Relaxed structures from a DFT study of H2 adsorbed on Ni(111)

They can include metastable forms and reference structures, such as a clean host or a free molecule. Learned potentials proposed many of the starting structures, and made any amorphous part.

A slab (H2Ni64, net moment 39.3 μB), relaxed in rev-vdW-DF2 with the first 32 atoms held:
66
Lattice="9.8909 0 0 -4.9455 8.5658 0 0 0 22.5" pbc="T T F"
Ni 0 0 6
Ni 2.473 0 6
Ni 4.946 0 6
Ni 7.418 0 6
Ni -1.236 2.141 6
Ni 1.236 2.141 6
Ni 3.709 2.141 6
Ni 6.182 2.141 6
Ni -2.473 4.283 6
Ni 0 4.283 6
Ni 2.473 4.283 6
Ni 4.946 4.283 6
Ni -3.709 6.424 6
Ni -1.236 6.424 6
Ni 1.236 6.424 6
Ni 3.709 6.424 6
Ni 0 1.428 8.019
Ni 2.473 1.428 8.019
Ni 4.946 1.428 8.019
Ni 7.418 1.428 8.019
Ni -1.236 3.569 8.019
Ni 1.236 3.569 8.019
Ni 3.709 3.569 8.019
Ni 6.182 3.569 8.019
Ni -2.473 5.71 8.019
Ni 0 5.71 8.019
Ni 2.473 5.71 8.019
Ni 4.946 5.71 8.019
Ni -3.709 7.852 8.019
Ni -1.236 7.852 8.019
Ni 1.236 7.852 8.019
Ni 3.709 7.852 8.019
Ni 1.242 0.708 10.028
Ni 3.714 0.709 10.03
Ni 6.184 0.708 10.031
Ni 8.658 0.712 10.029
Ni 0.002 2.855 10.028
Ni 2.477 2.852 10.03
Ni 4.95 2.852 10.03
Ni 7.425 2.857 10.031
Ni -1.232 5.006 10.05
Ni 1.239 4.995 10.029
Ni 3.713 4.995 10.03
Ni 6.188 4.995 10.03
Ni -2.459 7.13 10.048
Ni -0.007 7.13 10.05
Ni 2.474 7.137 10.028
Ni 4.953 7.136 10.028
Ni 0.001 0 12.027
Ni 2.466 0.019 12.018
Ni 4.957 0.015 12.027
Ni 7.425 0 12.027
Ni -1.233 2.136 12.027
Ni 1.24 2.139 12.026
Ni 3.714 2.144 12.028
Ni 6.186 2.139 12.027
Ni 0.018 4.26 12.019
Ni 2.481 4.278 12.028
Ni 4.946 4.277 12.028
Ni 7.411 4.266 12.027
Ni 1.265 6.42 12.019
Ni 3.713 6.422 12.026
Ni 6.162 6.421 12.018
Ni -1.231 6.422 12.142
H -1.46 6.048 13.678
H -0.989 6.79 13.677

A slab (H2Ni64, net moment 39.7 μB), relaxed in rev-vdW-DF2 with the first 32 atoms held:
66
Lattice="9.8909 0 0 -4.9455 8.5658 0 0 0 22.5" pbc="T T F"
Ni 0 0 6
Ni 2.473 0 6
Ni 4.946 0 6
Ni 7.418 0 6
Ni -1.236 2.141 6
Ni 1.236 2.141 6
Ni 3.709 2.141 6
Ni 6.182 2.141 6
Ni -2.473 4.283 6
Ni 0 4.283 6
Ni 2.473 4.283 6
Ni 4.946 4.283 6
Ni -3.709 6.424 6
Ni -1.236 6.424 6
Ni 1.236 6.424 6
Ni 3.709 6.424 6
Ni 0 1.428 8.019
Ni 2.473 1.428 8.019
Ni 4.946 1.428 8.019
Ni 7.418 1.428 8.019
Ni -1.236 3.569 8.019
Ni 1.236 3.569 8.019
Ni 3.709 3.569 8.019
Ni 6.182 3.569 8.019
Ni -2.473 5.71 8.019
Ni 0 5.71 8.019
Ni 2.473 5.71 8.019
Ni 4.946 5.71 8.019
Ni -3.709 7.852 8.019
Ni -1.236 7.852 8.019
Ni 1.236 7.852 8.019
Ni 3.709 7.852 8.019
Ni 1.239 0.712 10.033
Ni 3.712 0.712 10.033
Ni 6.185 0.712 10.033
Ni 8.658 0.712 10.033
Ni 0.003 2.853 10.033
Ni 2.476 2.853 10.033
Ni 4.949 2.853 10.033
Ni 7.421 2.853 10.033
Ni -1.233 4.995 10.033
Ni 1.24 4.995 10.033
Ni 3.712 4.995 10.033
Ni 6.185 4.995 10.033
Ni -2.47 7.136 10.032
Ni 0.003 7.136 10.033
Ni 2.476 7.136 10.033
Ni 4.949 7.136 10.033
Ni -1.234 2.14 12.03
Ni 1.239 2.14 12.03
Ni 3.712 2.14 12.03
Ni 6.184 2.14 12.03
Ni -2.47 4.282 12.03
Ni 0.003 4.282 12.03
Ni 2.475 4.282 12.03
Ni 4.948 4.282 12.03
Ni -3.707 6.423 12.03
Ni -1.234 6.423 12.03
Ni 1.239 6.423 12.03
Ni 3.712 6.423 12.03
Ni -4.943 8.564 12.03
Ni -2.47 8.565 12.03
Ni 0.003 8.564 12.03
Ni 2.475 8.564 12.03
H -1.207 6.699 15.095
H -1.239 6.632 15.844
